Computed properties of YCd5 (F-43m)

This crystal was built from YAu5 (F-43m; itself a constructed crystal) by replacing Au by Cd.

r2SCAN: meta-GGA DFT (our DFT code), gave the structure
HSE06: hybrid DFT (our DFT code), relaxed for itself
PBEsol: plane-wave DFT (our DFT code), relaxed for itself
MACE-MPA-0: machine-learned potential, relaxed for itself

Computing times, on virtual CPUs of a shared AMD EPYC server
Method | k-points | One run
r2SCAN (our DFT code) | 8×8×8 | 41 s on 1 CPU
r2SCAN (VASP) | 8×8×8 | not given
PBEsol (our DFT code) | 8×8×8 | 28 s on 1 CPU
r2SCAN+SOC (our DFT code) | 8×8×8 | 87 s on 1 CPU
HSE06 (our DFT code) | 7×7×7 | 41 s on 8 CPUs
MACE-MPA-0 | n/a | under 1 s on 1 CPU
One run is the wall time to compute the 6-atom cell from scratch, at fixed geometry with those k-points, plus any analysis of its bands, orbitals and charges, which differs between methods.

A machine-learned potential finds that this structure, once disturbed, distorts and gains at least 57 meV per atom. HSE06 tends to make a metal's bands too wide and its moments too large, so a GGA is often nearer to measurement. The density of states is a broadened average over interpolated bands, and can be 20% or more from the value at the Fermi level itself.

Property | r2SCAN | HSE06 | PBEsol | MACE-MPA-0
Formation energy (eV/atom) | −0.105 | −0.120 | −0.104 | −0.086
Volume per atom (Å³) | 23.16 | 23.63 | 22.43 | 23.72
Density of states at E_F (states/eV per atom) | 0.45 | 0.36 | 0.46 | n/a
Highest phonon at Γ (cm⁻¹) | n/a | 195 | 207 | 179

It has no band gap in r2SCAN, and the states at the Fermi level are mainly Y d and Cd p. It has none in HSE06 either. BLYP in the program VASP disagrees on the volume per atom, giving 26.25 Å³.

At 0 K, PBEsol finds almost no stiffness against one strain.

data_YCd5
_symmetry_space_group_name_H-M 'F-43m'
_symmetry_Int_Tables_number 216
_cell_length_a 8.222
_cell_length_b 8.222
_cell_length_c 8.222
_cell_angle_alpha 90
_cell_angle_beta 90
_cell_angle_gamma 90
loop_
_atom_site_label
_atom_site_fract_x
_atom_site_fract_y
_atom_site_fract_z
Y1 0 0 0
Cd1 0.25 0.25 0.25
Cd2 0.1255 0.1255 0.6255